Relaxed structures: Pnma SrZrO3(010) on Pm-3m KZnF3(100)

1 cell of SrZrO3(010) on 2 of KZnF3(100), with [100] along [011]; the film is strained by −1.3% and −2.1% in the plane and +1.3% along its normal. The learned potential PET-MAD placed the film on the substrate, for up to three pairs of terminations. DFT then relaxed up to 6 Å on each side of the interface, with the rest of the substrate held and the rest of the film rigid, and the same atoms of each slab alone.

The interface (30 F, 10 K, 30 O, 10 Sr, 10 Zn and 10 Zr atoms), relaxed in r2SCAN+rVV10:
100
Lattice="4.0344 4.0344 0 -4.0344 4.0344 0 0 0 53.76" pbc="T T F"
F 2.012 2.016 7.418
F 2.012 6.05 7.418
K -0.003 4.032 7.587
K 4.032 4.032 7.587
Zn 2.014 2.017 9.411
Zn 2.014 6.051 9.411
F -0.003 2.014 9.454
F -2.021 4.034 9.455
F 2.014 4.034 9.455
F -0.003 6.049 9.454
F 2.016 2.016 11.441
F 2.016 6.05 11.441
K -0.002 4.03 11.477
K -0.002 8.065 11.477
Zn -2.017 2.017 13.456
F 0 2.017 13.456
Zn 2.017 2.017 13.456
F -2.017 4.034 13.456
F 2.017 4.034 13.456
F 0 6.052 13.456
K 0 0 15.474
F -2.017 2.017 15.474
F 2.017 2.017 15.474
K 0 4.034 15.474
Zn -2.017 2.017 17.491
F 0 2.017 17.491
Zn 2.017 2.017 17.491
F -2.017 4.034 17.491
F 2.017 4.034 17.491
F 0 6.052 17.491
K 0 0 19.508
F -2.017 2.017 19.508
F 2.017 2.017 19.508
K 0 4.034 19.508
F 0.001 2.017 21.539
F -2.031 4.037 21.47
F 2.017 4.035 21.538
Zn -2.014 6.047 21.529
F 0.002 6.037 21.469
Zn 2.013 6.055 21.53
K -0.04 4.02 23.432
K -0.016 8.027 23.429
F -2.073 2.14 23.547
F -1.892 5.996 23.547
F 0.049 1.676 25.309
F 1.68 4.08 25.311
Zn -1.928 2.032 25.588
Zn 2.033 2.104 25.587
F -1.654 4.077 25.697
F 0.043 6.411 25.699
Sr 0.175 0.182 27.499
O 1.774 2.245 27.496
Sr 0.184 4.208 27.499
O 2.248 5.808 27.497
O -1.533 4.094 29.282
O 0.062 6.532 29.283
Zr -1.957 2.082 29.547
Zr -1.951 6.109 29.547
O 0.062 1.663 29.816
O 1.666 4.094 29.815
O -2.152 2.413 31.628
Sr -0.043 3.96 31.629
Sr 3.962 3.99 31.633
O -1.624 5.91 31.628
O 0.062 1.714 33.411
O 1.719 4.096 33.399
Zr -1.955 2.078 33.701
Zr -1.954 6.113 33.7
O -1.597 4.096 34.004
O 0.063 6.477 33.993
O 1.746 2.291 35.779
Sr -3.83 4.193 35.778
Sr 0.16 4.229 35.778
O 2.275 5.771 35.779
O -1.594 4.096 37.555
O 0.064 6.478 37.566
Zr -1.954 2.078 37.855
Zr -1.954 6.113 37.855
O 0.063 1.716 38.148
O 1.723 4.096 38.162
O -2.15 2.421 39.933
Sr -0.037 3.955 39.932
Sr 3.956 3.997 39.933
O -1.62 5.898 39.933
O 0.062 1.714 41.72
O 1.719 4.096 41.707
Zr -1.961 2.076 41.998
Zr -1.958 6.106 41.997
O -1.586 4.095 42.314
O 0.062 6.483 42.305
O -1.734 1.744 44.077
O 1.754 2.305 44.077
Sr -3.827 4.151 44.166
Sr 0.116 4.24 44.169
O -1.764 4.082 45.827
O 0.052 6.298 45.822
Zr -1.892 2.043 46.054
Zr 2.046 2.142 46.054
O 0.063 1.744 46.343
O 1.749 4.093 46.359

The strained slab of Pnma SrZrO3(010) alone (30 O, 10 Sr and 10 Zr atoms), relaxed in r2SCAN+rVV10:
50
Lattice="4.0344 4.0344 0 -4.0344 4.0344 0 0 0 32" pbc="T T F"
O 1.769 2.205 6.56
O 2.206 5.801 6.561
Sr 0.123 0.269 6.69
Sr 0.271 4.152 6.688
O -1.478 4.097 8.383
O 0.064 6.591 8.389
Zr -1.957 2.098 8.596
Zr -1.934 6.11 8.596
O 0.062 1.63 8.85
O 1.629 4.095 8.851
O -2.142 2.402 10.704
Sr -0.042 3.967 10.719
Sr 3.972 3.992 10.721
O -1.637 5.918 10.704
O 0.065 1.716 12.489
O 1.722 4.098 12.476
Zr -1.953 2.08 12.779
Zr -1.951 6.115 12.778
O -1.595 4.098 13.082
O 0.065 6.48 13.071
O 1.749 2.294 14.856
Sr -3.828 4.196 14.856
Sr 0.162 4.231 14.855
O 2.277 5.773 14.856
O -1.591 4.098 16.632
O 0.067 6.481 16.643
Zr -1.952 2.08 16.932
Zr -1.951 6.115 16.933
O 0.066 1.719 17.226
O 1.726 4.098 17.239
O -2.147 2.424 19.011
Sr -0.034 3.958 19.01
Sr 3.958 4 19.01
O -1.618 5.901 19.011
O 0.065 1.716 20.797
O 1.722 4.098 20.785
Zr -1.958 2.079 21.076
Zr -1.955 6.109 21.074
O -1.584 4.097 21.392
O 0.065 6.485 21.383
O -1.732 1.747 23.154
O 1.757 2.307 23.154
Sr -3.825 4.154 23.244
Sr 0.119 4.242 23.247
O -1.762 4.084 24.904
O 0.055 6.3 24.899
Zr -1.889 2.045 25.131
Zr 2.049 2.144 25.131
O 0.065 1.746 25.42
O 1.752 4.095 25.437

The interface (30 F, 10 K, 30 O, 10 Sr, 10 Zn and 10 Zr atoms), relaxed in r2SCAN+rVV10:
100
Lattice="4.0344 4.0344 0 -4.0344 4.0344 0 0 0 53.76" pbc="T T F"
F -0.006 2.02 7.372
Zn 2.01 2.018 7.438
F -2.027 4.033 7.37
F 2.008 4.033 7.37
F -0.006 6.055 7.372
Zn 2.01 6.052 7.438
F 2.013 2.017 9.425
K -0.005 4.034 9.357
K 4.029 4.034 9.357
F 2.013 6.051 9.425
F -0.004 2.017 11.435
Zn 2.013 2.019 11.439
F -2.022 4.036 11.436
F 2.012 4.036 11.436
F -0.004 6.051 11.435
Zn 2.013 6.053 11.439
K 0 0 13.45
F -2.017 2.017 13.45
F 2.017 2.017 13.45
K 0 4.034 13.45
Zn -2.017 2.017 15.467
F 0 2.017 15.467
Zn 2.017 2.017 15.467
F -2.017 4.034 15.467
F 2.017 4.034 15.467
F 0 6.052 15.467
K 0 0 17.484
F -2.017 2.017 17.484
F 2.017 2.017 17.484
K 0 4.034 17.484
Zn -2.017 2.017 19.501
F 0 2.017 19.501
Zn 2.017 2.017 19.501
F -2.017 4.034 19.501
F 2.017 4.034 19.501
F 0 6.052 19.501
K 0.001 0.003 21.51
F -1.989 1.991 21.515
F 1.992 2.042 21.515
K 0.002 4.031 21.508
F -2.025 4.034 23.465
Zn -2.01 6.043 23.532
F 0.003 6.04 23.465
Zn 2.013 6.055 23.531
F 0.003 2.014 23.579
F 2.019 4.033 23.579
K -0.009 4.005 25.509
K 4.012 4.019 25.508
F -2.111 2.156 25.555
F -1.872 5.951 25.555
O 0.022 1.681 27.517
O 1.69 4.049 27.514
Zr -1.95 2.014 27.769
Zr 2.021 2.078 27.768
O -1.739 4.045 27.985
O 0.018 6.321 27.985
Sr -3.875 4.126 29.73
Sr 0.099 4.19 29.729
O 1.724 2.242 29.788
O 2.246 5.748 29.788
O -1.618 4.05 31.558
O 0.024 6.441 31.564
Zr -1.999 2.033 31.868
Zr -1.995 6.061 31.868
O 0.024 1.667 32.157
O 1.679 4.05 32.166
O -2.191 2.376 33.933
Sr -0.078 3.91 33.932
Sr 3.914 3.952 33.933
O -1.661 5.853 33.933
O 0.021 1.669 35.72
O 1.678 4.051 35.708
Zr -1.996 2.033 36.01
Zr -1.995 6.068 36.009
O -1.639 4.051 36.313
O 0.021 6.432 36.302
O 1.705 2.246 38.087
Sr -3.871 4.148 38.087
Sr 0.119 4.184 38.086
O 2.234 5.725 38.087
O -1.635 4.051 39.863
O 0.023 6.433 39.874
Zr -1.996 2.033 40.163
Zr -1.995 6.068 40.164
O 0.022 1.671 40.457
O 1.682 4.051 40.47
O -2.181 2.361 42.228
Sr -0.091 3.919 42.221
Sr 3.927 3.939 42.219
O -1.672 5.875 42.228
O 0.014 1.571 44.087
O 1.576 4.043 44.085
Zr -2.001 2.044 44.346
Zr -1.982 6.062 44.346
O -1.533 4.044 44.563
O 0.016 6.53 44.56
Sr 0.085 0.22 46.26
Sr 0.227 4.105 46.262
O 1.709 2.154 46.38
O 2.159 5.738 46.38

The strained slab of Pnma SrZrO3(010) alone (30 O, 10 Sr and 10 Zr atoms), relaxed in r2SCAN+rVV10:
50
Lattice="4.0344 4.0344 0 -4.0344 4.0344 0 0 0 32" pbc="T T F"
O 1.736 4.048 6.541
O 0.024 1.726 6.558
Zr -1.928 1.996 6.875
Zr 2.009 2.098 6.874
O -1.826 4.037 7.113
O 0.013 6.231 7.118
O 1.708 2.276 8.847
Sr -3.861 4.097 8.755
Sr 0.072 4.195 8.752
O 2.278 5.726 8.847
O -1.642 4.05 10.601
O 0.026 6.418 10.611
Zr -1.998 2.028 10.931
Zr -1.997 6.061 10.931
O 0.025 1.69 11.236
O 1.703 4.05 11.245
O -2.189 2.376 12.988
Sr -0.076 3.91 12.987
Sr 3.916 3.952 12.988
O -1.659 5.853 12.988
O 0.022 1.669 14.775
O 1.68 4.051 14.762
Zr -1.995 2.033 15.065
Zr -1.993 6.068 15.064
O -1.637 4.051 15.368
O 0.023 6.432 15.357
O 1.707 2.246 17.142
Sr -3.869 4.148 17.142
Sr 0.12 4.184 17.141
O 2.235 5.726 17.142
O -1.633 4.051 18.918
O 0.025 6.433 18.929
Zr -1.994 2.033 19.218
Zr -1.993 6.068 19.219
O 0.024 1.671 19.512
O 1.684 4.051 19.525
O -2.179 2.361 21.283
Sr -0.089 3.919 21.276
Sr 3.929 3.939 21.274
O -1.67 5.875 21.284
O 0.016 1.571 23.142
O 1.578 4.043 23.14
Zr -1.999 2.044 23.401
Zr -1.981 6.062 23.401
O -1.531 4.044 23.618
O 0.018 6.53 23.615
Sr 0.086 0.22 25.315
Sr 0.229 4.105 25.317
O 1.711 2.154 25.435
O 2.16 5.738 25.435

The interface (30 F, 10 K, 30 O, 10 Sr, 10 Zn and 10 Zr atoms), relaxed in r2SCAN+rVV10:
100
Lattice="4.0344 4.0344 0 -4.0344 4.0344 0 0 0 53.76" pbc="T T F"
F 2.012 2.016 7.28
F 2.012 6.05 7.28
K -0.003 4.032 7.448
K 4.032 4.032 7.448
F -0.003 2.014 9.316
Zn 2.014 2.017 9.273
F -2.021 4.034 9.316
F 2.014 4.034 9.316
F -0.003 6.049 9.316
Zn 2.014 6.051 9.273
F 2.016 2.016 11.302
K -0.002 4.03 11.338
F 2.016 6.05 11.302
K -0.002 8.065 11.338
Zn -2.017 2.017 13.318
F 0 2.017 13.318
Zn 2.017 2.017 13.318
F -2.017 4.034 13.318
F 2.017 4.034 13.318
F 0 6.052 13.318
K 0 0 15.335
F -2.017 2.017 15.335
F 2.017 2.017 15.335
K 0 4.034 15.335
Zn -2.017 2.017 17.353
F 0 2.017 17.353
Zn 2.017 2.017 17.353
F -2.017 4.034 17.353
F 2.017 4.034 17.353
F 0 6.052 17.353
K 0 0 19.37
F -2.017 2.017 19.37
F 2.017 2.017 19.37
K 0 4.034 19.37
Zn -2.016 2.015 21.387
F 0.003 2.014 21.391
F -2.014 4.034 21.376
F 2.017 4.032 21.371
Zn -2.016 6.05 21.378
F 0 6.051 21.389
K -4.031 4.031 23.391
K 0.005 4.033 23.4
F 2.018 6.043 23.397
F -2.012 6.053 23.399
F -2.035 4.017 25.202
F 2.048 4.045 25.22
Zn -2.011 2.011 25.434
Zn -2.012 6.041 25.386
F -0.016 2.076 25.584
F 0.029 6.013 25.591
O -2.009 6.051 27.38
O -2.007 2.058 27.58
Zr 0.033 2.067 27.842
Zr -0.023 6.106 27.844
O 0.019 0.036 28.072
O 0.048 4.075 28.252
Sr -2 4.141 29.813
O 0.22 1.921 29.89
Sr 2.06 4.111 29.857
O -0.349 6.181 29.888
O -2.041 2.458 31.638
O 0.445 4.069 31.775
Zr -0.039 2.067 31.966
Zr -0.028 6.054 31.967
O 3.635 4.068 32.2
O -2.04 5.681 32.227
O -0.226 2.399 34.034
Sr 1.887 3.933 34.032
Sr -2.189 3.975 34.033
O 0.304 5.876 34.033
O 3.643 4.073 35.808
O -2.049 5.726 35.82
Zr -0.031 2.056 36.11
Zr -0.03 6.09 36.109
O -2.048 2.421 36.402
O 0.327 4.074 36.413
O 0.164 1.714 38.188
Sr -1.906 4.171 38.187
Sr 2.084 4.207 38.187
O -0.364 6.304 38.188
O -2.046 2.422 39.974
O 0.33 4.073 39.964
Zr -0.031 2.056 40.264
Zr -0.03 6.091 40.264
O 3.647 4.074 40.571
O -2.047 5.729 40.557
O -0.216 2.384 42.329
Sr 1.874 3.942 42.322
Sr -2.177 3.962 42.319
O 0.293 5.898 42.329
O 3.541 4.066 44.185
O -2.055 5.628 44.187
Zr -0.036 2.067 44.447
Zr -0.017 6.085 44.447
O -2.053 2.519 44.66
O 0.432 4.067 44.663
Sr 2.192 4.128 46.363
Sr -1.985 4.277 46.361
O 0.089 1.726 46.48
O -0.36 6.211 46.481
